Relaxed structures from a DFT study of an adatom of Y on free-standing monolayer h-BN

They can include metastable forms and reference structures, such as a clean host or a free molecule. Learned potentials proposed many of the starting structures, and made any amorphous part.

A slab (B81N81Y, charge -1, net moment 2 μB), relaxed in HSE06:
163
Lattice="22.4557 0 0 -11.2278 19.4472 0 0 0 16" pbc="T T F"
N 9.982 1.438 6.74
N 12.478 1.438 6.741
B 11.23 2.158 6.74
N 8.735 3.599 6.747
N 11.23 3.599 6.74
N 13.725 3.599 6.748
B 9.982 4.319 6.742
B 12.478 4.319 6.742
N -2.493 5.764 6.737
N 0.002 5.766 6.734
N 2.498 5.764 6.737
N 4.992 5.761 6.74
N 7.487 5.76 6.74
N 9.982 5.76 6.74
N 12.478 5.76 6.739
N 14.973 5.76 6.739
N 17.468 5.761 6.739
B -3.74 6.481 6.729
B -1.245 6.482 6.724
B 1.25 6.482 6.724
B 3.744 6.481 6.729
B 6.239 6.48 6.735
B 8.734 6.481 6.74
B 11.23 6.482 6.742
B 13.726 6.481 6.739
B 16.222 6.48 6.734
N -3.74 7.922 6.709
N -1.245 7.924 6.7
N 1.25 7.924 6.7
N 3.745 7.922 6.71
N 6.24 7.921 6.725
N 8.735 7.921 6.739
N 11.23 7.921 6.746
N 13.725 7.921 6.738
N 16.221 7.921 6.723
B -4.987 8.642 6.713
B -2.493 8.642 6.699
B 0.002 8.642 6.694
B 2.497 8.642 6.7
B 4.992 8.642 6.715
B 7.487 8.643 6.735
B 12.478 8.644 6.75
B 14.973 8.643 6.733
N -4.987 10.081 6.708
N -2.492 10.082 6.688
N 0.002 10.083 6.682
N 2.497 10.082 6.69
N 4.991 10.081 6.71
N 7.487 10.082 6.739
N 14.973 10.082 6.737
B -6.235 10.803 6.727
B -3.74 10.802 6.698
B -1.245 10.802 6.683
B 1.25 10.802 6.684
B 3.744 10.802 6.7
B 6.239 10.803 6.729
N -6.232 12.24 6.734
N -3.738 12.241 6.699
N -1.245 12.242 6.682
N 1.249 12.242 6.682
N 3.743 12.241 6.701
N 6.237 12.24 6.737
B -4.987 12.963 6.722
B -2.492 12.963 6.693
B 0.002 12.963 6.684
B 2.497 12.963 6.694
B 4.991 12.963 6.724
N -4.983 14.401 6.732
N -2.491 14.402 6.7
N 0.002 14.403 6.69
N 2.495 14.402 6.701
N 4.988 14.401 6.735
B -3.74 15.123 6.722
B -1.245 15.123 6.699
B 1.25 15.123 6.7
B 3.744 15.123 6.725
N -3.737 16.563 6.735
N -1.244 16.564 6.71
N 1.249 16.564 6.711
N 3.741 16.563 6.739
B -2.493 17.284 6.728
B 0.002 17.284 6.715
B 2.497 17.284 6.73
N -2.492 18.725 6.739
N 0.002 18.725 6.725
N 2.497 18.725 6.741
B -1.246 19.444 6.735
B 1.251 19.444 6.736
N 4.992 1.439 6.822
N 7.487 1.438 6.766
N 14.973 1.438 6.769
N 17.468 1.439 6.826
B 3.739 2.156 6.836
B 6.236 2.157 6.786
B 8.733 2.158 6.751
B 13.727 2.158 6.753
B 16.225 2.156 6.789
B 18.721 2.156 6.84
N -1.246 3.609 6.795
N 1.251 3.609 6.794
N 3.745 3.601 6.788
N 6.24 3.6 6.767
N 16.221 3.6 6.768
N 18.715 3.601 6.79
B -2.491 4.321 6.776
B 0.002 4.322 6.776
B 2.496 4.321 6.775
B 4.989 4.318 6.766
B 7.485 4.319 6.751
B 14.975 4.319 6.752
B 17.471 4.318 6.767
B 9.982 8.644 6.75
N 9.982 10.082 6.766
N 12.478 10.082 6.764
B 8.735 10.806 6.765
B 11.23 10.807 6.784
B 13.725 10.806 6.763
N 8.733 12.242 6.788
N 11.23 12.243 6.82
N 13.727 12.242 6.785
B -7.481 12.963 6.771
B 7.486 12.963 6.774
B 9.982 12.969 6.835
B 12.478 12.969 6.833
N -7.476 14.398 6.79
N 7.48 14.398 6.793
B -6.233 15.123 6.772
B 6.238 15.123 6.776
N -6.227 16.561 6.79
N 6.231 16.561 6.795
B -4.987 17.283 6.772
B 4.992 17.283 6.777
N -4.986 18.724 6.786
N 4.991 18.724 6.791
B -6.24 19.442 6.834
B -3.743 19.444 6.764
B 3.748 19.444 6.768
B 6.245 19.442 6.84
N 2.497 1.442 6.889
N 19.963 1.442 6.893
N 0.002 1.465 6.901
B -1.241 2.165 6.865
B 1.245 2.165 6.864
N 9.98 14.402 6.889
N 12.481 14.402 6.886
B -8.723 15.124 6.86
B 8.728 15.125 6.864
N -8.708 16.551 6.897
N 8.712 16.551 6.902
B -7.48 17.278 6.86
B 7.484 17.278 6.866
N -7.48 18.723 6.887
N 7.484 18.723 6.894
B 11.23 15.125 6.954
N 11.231 16.56 7.039
N -9.974 18.727 7.038
N 9.979 18.727 7.042
B -8.731 19.445 6.953
B 8.737 19.444 6.959
B 0.002 0.025 7.087
B -9.955 17.271 7.079
B 9.959 17.271 7.09
Y 11.232 18.004 9.318

A slab (B81N81Y, charge +2, net moment 1 μB), relaxed in rev-vdW-DF2:
163
Lattice="22.5838 0 0 -11.2919 19.5581 0 0 0 16" pbc="T T F"
B 0 0.04 6.915
B 7.539 0.006 6.916
B 10.041 0.004 6.905
B 12.544 0.004 6.912
B 15.046 0.006 6.936
N 0 1.451 6.929
N 5.023 1.451 6.949
N 7.531 1.451 6.916
N 10.039 1.45 6.908
N 12.546 1.45 6.918
N 15.054 1.451 6.945
B 1.271 2.194 6.939
B 3.783 2.186 6.95
B 6.287 2.181 6.924
B 8.789 2.178 6.909
B 11.292 2.177 6.912
B 13.795 2.178 6.93
N -1.257 3.621 6.942
N 1.257 3.621 6.926
N 3.768 3.622 6.926
N 6.277 3.623 6.914
N 8.785 3.623 6.909
N 11.292 3.623 6.915
N 13.8 3.623 6.932
B 7.535 4.35 6.907
B 10.04 4.348 6.91
B 12.545 4.348 6.923
B 15.05 4.35 6.94
B 0 4.356 6.921
B 2.52 4.356 6.918
B 5.029 4.353 6.912
B 20.065 4.356 6.947
N -2.511 5.794 6.933
N 0 5.792 6.911
N 2.512 5.794 6.905
N 5.021 5.795 6.902
N 7.53 5.795 6.904
N 10.038 5.795 6.913
N 12.546 5.795 6.925
N 15.055 5.795 6.937
N 17.563 5.795 6.942
B -1.257 6.524 6.916
B 1.258 6.524 6.901
B 3.77 6.523 6.898
B 6.279 6.521 6.899
B 8.786 6.518 6.908
B 11.292 6.517 6.921
B 13.799 6.518 6.931
B 16.306 6.521 6.936
B 18.815 6.523 6.933
N -3.765 7.967 6.924
N -1.255 7.966 6.908
N 1.256 7.966 6.894
N 3.766 7.967 6.892
N 6.275 7.968 6.898
N 8.784 7.967 6.913
N 11.292 7.966 6.928
N 13.801 7.967 6.935
N 16.31 7.967 6.933
B -2.511 8.693 6.912
B 0.001 8.694 6.896
B 2.512 8.693 6.889
B 5.021 8.691 6.892
B 7.53 8.688 6.906
B 10.038 8.685 6.925
B 12.547 8.685 6.937
B 15.055 8.688 6.936
B 17.563 8.691 6.927
N -5.02 10.141 6.924
N -2.51 10.141 6.907
N 0.001 10.14 6.892
N 2.511 10.141 6.886
N 5.021 10.141 6.892
N 7.53 10.14 6.911
N 10.038 10.138 6.938
N 12.547 10.138 6.95
N 15.055 10.139 6.94
B -3.764 10.864 6.913
B -1.254 10.866 6.896
B 1.255 10.866 6.886
B 3.765 10.864 6.886
B 6.274 10.859 6.901
B 8.783 10.854 6.929
B 13.802 10.854 6.95
B 16.311 10.859 6.933
N -6.275 12.313 6.934
N -3.766 12.315 6.91
N -1.255 12.315 6.894
N 1.256 12.315 6.884
N 3.767 12.315 6.886
N 6.276 12.314 6.905
N 8.784 12.312 6.942
B -5.016 13.035 6.918
B -2.508 13.038 6.9
B 0.001 13.039 6.888
B 2.509 13.038 6.884
B 5.017 13.035 6.893
B 7.525 13.026 6.924
B 15.06 13.025 6.947
N -7.53 14.486 6.943
N -5.021 14.489 6.915
N -2.51 14.489 6.899
N 0.001 14.489 6.89
N 2.512 14.489 6.888
N 5.022 14.49 6.897
N 7.531 14.487 6.926
B -6.264 15.207 6.924
B -3.759 15.212 6.906
B -1.253 15.213 6.894
B 1.254 15.213 6.89
B 3.76 15.212 6.896
B 6.266 15.207 6.911
B 8.773 15.188 6.945
N -8.78 16.659 6.929
N -6.273 16.664 6.93
N -3.763 16.663 6.911
N -1.254 16.663 6.898
N 1.255 16.663 6.897
N 3.765 16.663 6.91
N 6.274 16.664 6.93
N 8.781 16.66 6.93
B -10.002 17.365 6.914
B -7.502 17.389 6.942
B -5.005 17.389 6.923
B -2.503 17.388 6.904
B 0.001 17.388 6.898
B 2.504 17.388 6.907
B 5.006 17.389 6.929
B 7.503 17.389 6.948
B 10.004 17.366 6.919
N -5.016 18.837 6.93
N -2.508 18.836 6.907
N 0.001 18.836 6.904
N 2.509 18.836 6.918
N 5.017 18.837 6.95
B 2.545 0.021 7.019
B 5.04 0.01 6.952
B 17.545 0.01 6.979
B 20.04 0.021 7.039
N 2.512 1.449 6.983
N 20.073 1.449 7.01
N 17.562 1.451 6.986
B 16.298 2.181 6.961
B 18.802 2.186 6.986
B 21.314 2.194 6.954
N 16.308 3.623 6.954
N 18.817 3.623 6.965
B 17.556 4.353 6.953
B 11.292 10.851 6.955
N 11.292 12.31 6.979
N 13.801 12.311 6.962
B 10.036 13.016 6.972
B 12.549 13.016 6.981
N 10.039 14.486 6.999
N 12.546 14.486 7.006
B 11.292 15.171 7.035
B 13.812 15.188 6.954
N -7.526 18.836 6.985
N 7.527 18.836 7.005
N 11.293 16.674 7.086
N -10.048 18.828 7.078
N 10.049 18.828 7.088
Y 11.298 18.111 9.116

A slab (B81N81Y, charge +1, net moment 2 μB), relaxed in rev-vdW-DF2:
163
Lattice="22.5838 0 0 -11.2919 19.5581 0 0 0 16" pbc="T T F"
B -1.255 6.522 6.848
N -3.765 7.968 6.837
N -1.255 7.967 6.833
N 1.255 7.967 6.843
B -5.02 8.692 6.837
B -2.51 8.693 6.827
B 0 8.693 6.831
B 2.51 8.693 6.848
N -5.019 10.141 6.826
N -2.51 10.141 6.815
N 0 10.141 6.821
N 2.51 10.141 6.841
B -6.273 10.862 6.834
B -3.764 10.865 6.815
B -1.255 10.866 6.813
B 1.255 10.865 6.828
N -6.274 12.314 6.829
N -3.765 12.315 6.809
N -1.255 12.315 6.809
N 1.255 12.314 6.826
B -5.018 13.037 6.815
B -2.509 13.038 6.808
B 0 13.039 6.818
B 2.509 13.038 6.84
B 15.058 13.031 6.845
N -7.529 14.486 6.841
N -5.02 14.488 6.816
N -2.51 14.488 6.813
N 0 14.488 6.823
N 2.51 14.488 6.845
B -6.269 15.209 6.828
B -3.761 15.212 6.819
B -1.254 15.212 6.822
B 1.254 15.212 6.838
N -8.779 16.659 6.841
N -6.273 16.662 6.844
N -3.764 16.662 6.835
N -1.255 16.662 6.835
B -2.506 17.387 6.842
B 0 17.386 6.849
B -0.006 0.03 6.933
B 5.03 0.006 6.905
B 7.534 0.003 6.874
B 10.04 0.002 6.867
B 12.546 0.002 6.875
B 15.051 0.002 6.895
B 17.556 0.004 6.925
N 5.021 1.45 6.92
N 7.53 1.45 6.89
N 10.038 1.449 6.88
N 12.547 1.449 6.885
N 15.055 1.449 6.9
N 17.565 1.449 6.922
N 20.075 1.449 6.936
N 0.001 1.458 6.894
B -1.26 2.186 6.899
B 1.262 2.186 6.911
B 3.774 2.179 6.926
B 6.281 2.177 6.903
B 8.787 2.175 6.887
B 11.293 2.174 6.885
B 13.799 2.175 6.892
B 16.305 2.176 6.905
B 18.811 2.18 6.917
N -1.256 3.624 6.882
N 1.257 3.623 6.891
N 3.766 3.622 6.906
N 6.275 3.622 6.902
N 8.784 3.622 6.893
N 11.293 3.622 6.89
N 13.801 3.622 6.891
N 16.31 3.622 6.894
N 18.819 3.622 6.893
B 5.024 4.349 6.898
B 7.532 4.348 6.895
B 10.039 4.347 6.892
B 12.546 4.347 6.889
B 15.053 4.347 6.887
B 17.561 4.349 6.884
B -2.514 4.352 6.877
B 0.001 4.352 6.873
B 2.515 4.352 6.891
N -2.51 5.795 6.859
N 0.001 5.794 6.857
N 2.511 5.795 6.874
N 5.02 5.795 6.887
N 7.529 5.795 6.893
N 10.038 5.795 6.893
N 12.547 5.794 6.887
N 15.056 5.795 6.878
N 17.564 5.795 6.867
B -3.766 6.521 6.853
B 1.256 6.522 6.857
B 3.767 6.521 6.874
B 6.276 6.52 6.887
B 8.785 6.518 6.893
B 11.292 6.518 6.89
B 13.8 6.518 6.879
B 16.309 6.519 6.865
N 3.765 7.968 6.864
N 6.274 7.967 6.882
N 8.784 7.967 6.893
N 11.292 7.967 6.891
N 13.801 7.967 6.873
N 16.31 7.967 6.852
B 5.02 8.692 6.87
B 7.529 8.69 6.888
B 10.038 8.688 6.895
B 12.547 8.688 6.882
B 15.055 8.69 6.858
N 5.02 10.14 6.867
N 7.529 10.14 6.891
N 10.038 10.139 6.902
N 12.547 10.139 6.885
N 15.055 10.14 6.852
B 3.764 10.864 6.852
B 6.273 10.862 6.88
B 8.783 10.86 6.901
B 11.292 10.858 6.901
B 13.802 10.859 6.867
N 3.765 12.314 6.852
N 6.274 12.313 6.884
N 8.784 12.313 6.913
N 11.292 12.312 6.918
N 13.801 12.313 6.868
B 5.017 13.036 6.869
B 7.526 13.031 6.901
B 10.037 13.028 6.929
B 12.548 13.026 6.899
N 5.019 14.487 6.873
N 7.527 14.485 6.906
N 12.547 14.486 6.915
B 3.761 15.211 6.863
B 6.268 15.208 6.89
B 8.774 15.2 6.925
B 13.807 15.197 6.86
N 1.255 16.661 6.85
N 3.763 16.661 6.875
N 6.271 16.66 6.9
N 8.773 16.654 6.916
B -10.013 17.369 6.871
B -7.512 17.387 6.865
B -5.011 17.387 6.851
B 2.506 17.386 6.868
B 5.011 17.386 6.894
B 7.514 17.382 6.918
N -7.527 18.835 6.922
N -5.017 18.835 6.875
N -2.508 18.835 6.86
N 0 18.835 6.863
N 2.509 18.834 6.88
N 5.018 18.835 6.906
N 7.529 18.834 6.949
B 2.532 0.011 6.979
B 20.054 0.012 6.968
N 2.511 1.447 6.952
N 10.039 14.487 6.958
B 11.294 15.187 6.975
N 11.299 16.669 7.028
B 10.009 17.374 6.957
N -10.042 18.825 7.036
N 10.046 18.831 7.006
Y 11.325 18.097 9.192

A slab (B81N81Y, net moment 1 μB), relaxed in r2SCAN+rVV10:
163
Lattice="22.4948 0 0 -11.2474 19.4811 0 0 0 16" pbc="T T F"
B 0.002 0.019 6.827
B 5.003 0 6.848
B 7.502 0 6.84
B 10 -0.001 6.839
B 12.499 -0.001 6.84
B 14.998 0 6.841
B 17.496 0 6.85
N 2.502 1.444 6.835
N 5.002 1.443 6.846
N 7.501 1.443 6.843
N 10 1.442 6.842
N 12.499 1.442 6.843
N 14.998 1.443 6.845
N 17.497 1.443 6.849
N 19.997 1.444 6.837
N 0.002 1.45 6.773
B -1.251 2.17 6.802
B 1.255 2.17 6.8
B 3.754 2.166 6.834
B 6.252 2.164 6.842
B 8.751 2.164 6.843
B 11.25 2.164 6.843
B 13.749 2.164 6.844
B 16.247 2.164 6.845
B 18.745 2.166 6.837
N -1.248 3.609 6.796
N 1.253 3.609 6.795
N 3.752 3.608 6.82
N 6.252 3.607 6.835
N 8.751 3.607 6.841
N 11.25 3.607 6.843
N 13.749 3.607 6.843
N 16.248 3.607 6.838
N 18.747 3.608 6.822
B -2.499 4.33 6.809
B 0.002 4.33 6.793
B 2.504 4.33 6.807
B 5.003 4.329 6.825
B 7.501 4.329 6.836
B 10 4.329 6.841
B 12.499 4.329 6.842
B 14.998 4.329 6.838
B 17.497 4.329 6.828
N -2.498 5.772 6.806
N 0.002 5.772 6.795
N 2.502 5.772 6.804
N 5.002 5.772 6.819
N 7.501 5.771 6.83
N 10 5.771 6.837
N 12.499 5.771 6.838
N 14.999 5.771 6.833
N 17.498 5.772 6.822
B -3.748 6.493 6.813
B -1.248 6.494 6.8
B 1.252 6.494 6.799
B 3.752 6.493 6.811
B 6.252 6.493 6.823
B 8.751 6.493 6.832
B 11.25 6.493 6.836
B 13.749 6.493 6.834
B 16.248 6.493 6.826
N -3.747 7.936 6.811
N -1.247 7.936 6.802
N 1.252 7.936 6.801
N 3.752 7.936 6.809
N 6.251 7.936 6.819
N 8.75 7.936 6.828
N 11.25 7.936 6.832
N 13.749 7.936 6.829
N 16.248 7.936 6.821
B -4.997 8.657 6.815
B -2.497 8.657 6.806
B 0.002 8.657 6.802
B 2.502 8.657 6.805
B 5.001 8.657 6.813
B 7.501 8.657 6.822
B 10 8.657 6.829
B 12.499 8.657 6.83
B 14.999 8.657 6.824
N -4.996 10.1 6.813
N -2.497 10.1 6.807
N 0.002 10.1 6.804
N 2.502 10.1 6.805
N 5.001 10.1 6.811
N 7.5 10.1 6.818
N 10 10.1 6.827
N 12.499 10.1 6.828
N 14.999 10.1 6.82
B -6.246 10.821 6.815
B -3.746 10.821 6.81
B -1.247 10.822 6.806
B 1.252 10.822 6.806
B 3.751 10.821 6.808
B 6.25 10.821 6.813
B 8.75 10.821 6.822
B 11.25 10.821 6.83
B 13.749 10.821 6.823
N -6.245 12.263 6.812
N -3.746 12.264 6.81
N -1.247 12.264 6.809
N 1.252 12.264 6.808
N 3.751 12.264 6.808
N 6.249 12.263 6.811
N 8.75 12.264 6.819
N 11.25 12.265 6.832
N 13.75 12.264 6.82
B -7.494 12.984 6.814
B -4.995 12.985 6.811
B -2.496 12.986 6.811
B 0.002 12.986 6.811
B 2.501 12.986 6.81
B 5 12.985 6.81
B 7.499 12.984 6.813
B 9.999 12.984 6.829
B 12.5 12.984 6.83
N -7.492 14.426 6.809
N -4.994 14.428 6.811
N -2.496 14.429 6.815
N 0.002 14.429 6.816
N 2.501 14.429 6.815
N 4.999 14.428 6.811
N 7.497 14.426 6.809
N 9.999 14.43 6.834
N 12.501 14.43 6.834
B -8.739 15.146 6.817
B -6.243 15.149 6.812
B 6.248 15.149 6.812
B 8.743 15.146 6.817
B -3.745 15.151 6.817
B -1.247 15.151 6.82
B 1.252 15.151 6.82
B 3.75 15.151 6.817
N -8.732 16.587 6.81
N -6.241 16.593 6.819
N -3.745 16.594 6.824
N -1.247 16.594 6.826
N 1.251 16.594 6.827
N 3.749 16.594 6.825
N 6.246 16.593 6.819
N 8.736 16.587 6.81
B -7.488 17.313 6.829
B -4.993 17.316 6.828
B -2.496 17.316 6.83
B 0.002 17.316 6.83
B 2.5 17.316 6.83
B 4.998 17.316 6.829
B 7.493 17.313 6.83
N -4.996 18.759 6.838
N -2.497 18.759 6.836
N 0.002 18.759 6.837
N 2.501 18.759 6.837
N 5 18.759 6.84
B 2.51 0.005 6.875
B 19.989 0.005 6.878
B 11.25 15.139 6.865
N 11.25 16.599 6.88
B -9.978 17.301 6.881
B 9.982 17.301 6.882
N -10 18.762 6.901
N -7.495 18.759 6.855
N 7.5 18.759 6.857
N 10.005 18.762 6.903
Y 11.247 17.894 9.227

A slab (B81N81Y, net moment 3 μB), relaxed in rev-vdW-DF2:
163
Lattice="22.5838 0 0 -11.2919 19.5581 0 0 0 16" pbc="T T F"
N 0 5.799 6.849
B -3.765 6.521 6.848
B -1.255 6.522 6.844
B 1.255 6.522 6.846
N -3.764 7.969 6.841
N -1.255 7.97 6.834
N 1.255 7.97 6.836
N 3.764 7.969 6.844
B -5.019 8.692 6.846
B -2.51 8.693 6.835
B 0 8.694 6.831
B 2.509 8.693 6.836
B 5.019 8.692 6.847
N -5.018 10.141 6.847
N -2.509 10.142 6.833
N 0 10.142 6.826
N 2.509 10.141 6.831
N 5.018 10.141 6.844
B -3.764 10.865 6.84
B -1.255 10.866 6.828
B 1.254 10.866 6.827
B 3.763 10.865 6.836
N -3.763 12.313 6.843
N -1.254 12.314 6.83
N 1.254 12.314 6.826
N 3.762 12.313 6.836
B -2.508 13.038 6.838
B 0 13.039 6.829
B 2.508 13.038 6.831
B 5.016 13.037 6.846
N -2.508 14.487 6.844
N 0 14.487 6.833
N 2.508 14.487 6.835
N 5.015 14.485 6.849
B -1.254 15.212 6.841
B 1.254 15.212 6.835
B 3.761 15.211 6.844
N -1.254 16.661 6.847
N 1.254 16.661 6.841
B 0 17.385 6.846
B 2.507 17.385 6.848
B 5.021 0 6.914
B 7.529 0 6.879
B 10.038 0 6.858
B 12.546 0 6.852
B 15.054 0 6.864
B 17.562 0 6.896
N 5.02 1.449 6.911
N 7.529 1.449 6.881
N 10.037 1.449 6.86
N 12.546 1.449 6.854
N 15.055 1.449 6.866
N 17.564 1.449 6.894
N 0 1.471 6.903
N 2.51 1.452 6.931
N 20.074 1.452 6.921
B -1.255 2.184 6.897
B 1.255 2.184 6.902
B 3.765 2.175 6.91
B 6.274 2.174 6.891
B 8.783 2.174 6.869
B 11.292 2.174 6.856
B 13.801 2.174 6.858
B 16.309 2.174 6.875
B 18.818 2.175 6.896
N -1.256 3.63 6.871
N 1.256 3.63 6.876
N 3.765 3.624 6.886
N 6.274 3.622 6.88
N 8.783 3.622 6.866
N 11.292 3.622 6.856
N 13.801 3.622 6.856
N 16.31 3.622 6.866
N 18.819 3.624 6.874
B 5.02 4.347 6.877
B 7.528 4.347 6.869
B 10.037 4.346 6.86
B 12.546 4.346 6.855
B 15.055 4.347 6.858
B 17.564 4.347 6.864
B -2.511 4.351 6.865
B 0 4.352 6.864
B 2.511 4.351 6.873
N -2.51 5.798 6.85
N 2.51 5.798 6.857
N 5.019 5.796 6.863
N 7.528 5.795 6.863
N 10.037 5.795 6.86
N 12.546 5.795 6.856
N 15.055 5.795 6.854
N 17.564 5.796 6.853
B 3.765 6.521 6.854
B 6.274 6.52 6.86
B 8.783 6.519 6.861
B 11.292 6.519 6.86
B 13.801 6.519 6.856
B 16.31 6.52 6.852
N 6.273 7.968 6.854
N 8.783 7.968 6.863
N 11.292 7.968 6.866
N 13.801 7.968 6.86
N 16.31 7.968 6.851
B 7.528 8.692 6.86
B 10.037 8.692 6.869
B 12.546 8.692 6.869
B 15.056 8.692 6.858
N 7.527 10.14 6.863
N 10.037 10.14 6.88
N 12.547 10.14 6.881
N 15.056 10.14 6.865
B -6.272 10.864 6.859
B 6.272 10.864 6.854
B 8.782 10.864 6.877
B 11.292 10.865 6.891
B 13.801 10.864 6.88
N -6.271 12.312 6.865
N 6.271 12.312 6.857
N 8.781 12.313 6.887
N 11.292 12.313 6.911
N 13.802 12.313 6.892
B -7.525 13.035 6.882
B -5.017 13.037 6.856
B 7.525 13.035 6.874
B 10.036 13.036 6.911
B 12.547 13.036 6.914
N -7.522 14.482 6.888
N -5.015 14.485 6.862
N 7.522 14.482 6.876
N 10.035 14.485 6.932
N 12.549 14.485 6.936
B -8.774 15.206 6.911
B -6.268 15.209 6.878
B -3.761 15.211 6.856
B 6.268 15.209 6.864
B 8.773 15.206 6.902
N -8.763 16.65 6.914
N 8.763 16.65 6.904
N -6.266 16.658 6.888
N -3.761 16.66 6.865
N 3.76 16.66 6.851
N 6.265 16.658 6.872
B -7.518 17.38 6.911
B -5.014 17.384 6.882
B -2.507 17.385 6.859
B 5.014 17.384 6.866
B 7.518 17.38 6.897
N -7.525 18.833 6.936
N -5.017 18.834 6.892
N -2.508 18.834 6.865
N 0 18.834 6.851
N 2.508 18.834 6.853
N 5.016 18.834 6.874
N 7.525 18.833 6.921
B 0 0.027 6.978
B 2.518 0.005 6.968
B 20.065 0.005 6.957
B 11.292 15.201 6.968
N 11.292 16.661 6.995
B -10.014 17.372 6.984
B 10.014 17.372 6.978
N -10.037 18.834 6.994
N 10.037 18.834 6.988
Y 11.286 18.113 9.174

A slab (B81N81Y, charge -1, net moment 2 μB), relaxed in rev-vdW-DF2:
163
Lattice="22.5838 0 0 -11.2919 19.5581 0 0 0 16" pbc="T T F"
B 10.037 -0.001 0.033
B 12.547 -0.001 0.032
B 15.058 -0.002 0.047
N 7.528 1.448 0.049
N 10.037 1.448 0.031
N 12.547 1.448 0.029
N 15.056 1.448 0.044
B 8.781 2.172 0.038
B 11.292 2.172 0.028
B 13.803 2.172 0.034
N 6.273 3.622 0.047
N 8.783 3.622 0.032
N 11.292 3.622 0.024
N 13.801 3.622 0.028
N 16.311 3.622 0.04
B -2.508 4.348 0.046
B 0 4.35 0.047
B 5.016 4.345 0.048
B 7.526 4.345 0.036
B 10.037 4.346 0.026
B 12.547 4.346 0.024
B 15.058 4.345 0.03
B 17.568 4.345 0.04
N -2.51 5.8 0.029
N 0 5.801 0.029
N 2.51 5.8 0.034
N 5.019 5.796 0.034
N 7.528 5.795 0.028
N 10.037 5.795 0.023
N 12.547 5.795 0.021
N 15.056 5.795 0.022
N 17.565 5.796 0.026
B -3.763 6.52 0.025
B -1.254 6.521 0.024
B 1.255 6.521 0.027
B 3.763 6.52 0.031
B 6.272 6.519 0.03
B 8.782 6.52 0.025
B 11.292 6.52 0.023
B 13.802 6.52 0.021
B 16.312 6.519 0.022
N -3.764 7.97 0.016
N -1.255 7.971 0.015
N 1.255 7.971 0.017
N 3.764 7.97 0.023
N 6.273 7.968 0.026
N 8.782 7.968 0.026
N 11.292 7.968 0.026
N 13.802 7.968 0.022
N 16.311 7.968 0.018
B -5.018 8.693 0.017
B -2.509 8.693 0.013
B 0 8.693 0.012
B 2.509 8.693 0.018
B 5.018 8.693 0.024
B 7.528 8.693 0.028
B 10.037 8.695 0.031
B 12.547 8.695 0.029
B 15.056 8.694 0.022
N -5.017 10.141 0.017
N -2.508 10.142 0.008
N 0 10.142 0.003
N 2.508 10.142 0.011
N 5.017 10.141 0.023
N 7.527 10.141 0.032
N 10.037 10.141 0.041
N 12.547 10.141 0.039
N 15.057 10.141 0.027
B -6.272 10.866 0.025
B -3.763 10.865 0.013
B -1.254 10.866 0.004
B 1.254 10.866 0.005
B 3.763 10.865 0.017
B 6.272 10.866 0.03
B 8.782 10.868 0.044
B 13.801 10.868 0.04
N -6.269 12.311 0.03
N -3.761 12.313 0.014
N -1.254 12.314 0.001
N 1.254 12.314 0.002
N 3.761 12.313 0.018
N 6.27 12.311 0.034
B -7.526 13.038 0.047
B -5.017 13.038 0.025
B -2.508 13.038 0.01
B 0 13.038 0.003
B 2.509 13.038 0.013
B 5.017 13.038 0.029
N -5.013 14.484 0.03
N -2.507 14.486 0.016
N 0 14.486 0.009
N 2.507 14.486 0.018
N 5.013 14.484 0.033
B -6.27 15.21 0.048
B -3.762 15.211 0.028
B -1.254 15.211 0.017
B 1.254 15.211 0.017
B 3.763 15.211 0.029
N -3.76 16.659 0.036
N -1.253 16.66 0.024
N 1.253 16.66 0.024
N 3.76 16.659 0.036
B -2.509 17.384 0.033
B 0 17.384 0.026
B 2.509 17.384 0.032
N -2.508 18.833 0.037
N 0 18.833 0.029
N 2.508 18.833 0.035
B 7.526 -0.002 0.05
N 5.019 1.449 0.082
N 17.565 1.449 0.077
N 0 1.474 0.104
N 2.51 1.453 0.115
N 20.074 1.453 0.112
B -1.251 2.18 0.089
B 1.251 2.18 0.091
B 3.759 2.171 0.088
B 6.27 2.171 0.061
B 16.314 2.171 0.055
B 18.825 2.171 0.083
N -1.256 3.632 0.053
N 1.256 3.632 0.055
N 3.764 3.624 0.059
N 18.82 3.624 0.053
B 2.508 4.348 0.051
B 11.292 10.87 0.053
N 8.781 12.313 0.056
N 11.292 12.314 0.075
N 13.803 12.313 0.053
B 7.526 13.038 0.051
B 10.037 13.044 0.084
B 12.547 13.044 0.082
N -7.52 14.481 0.053
N 7.52 14.481 0.056
N 10.034 14.485 0.112
N 12.55 14.485 0.111
B -8.775 15.212 0.088
B 6.27 15.21 0.05
B 8.775 15.211 0.09
N -8.761 16.648 0.103
N 8.761 16.648 0.105
N -6.264 16.657 0.056
N 6.264 16.657 0.057
B -7.524 17.378 0.091
B -5.017 17.383 0.053
B 5.017 17.383 0.052
B 7.524 17.379 0.092
N -7.524 18.832 0.115
N -5.016 18.833 0.062
N 5.016 18.833 0.059
N 7.525 18.832 0.114
B -6.277 19.555 0.089
B 6.277 19.555 0.086
B 0 0.024 0.232
B 2.51 0 0.16
B 20.075 0 0.16
B 11.292 15.212 0.157
N 11.292 16.659 0.199
B -10.016 17.373 0.229
B 10.016 17.373 0.232
N -10.035 18.835 0.2
N 10.036 18.835 0.202
Y 11.293 18.108 2.472
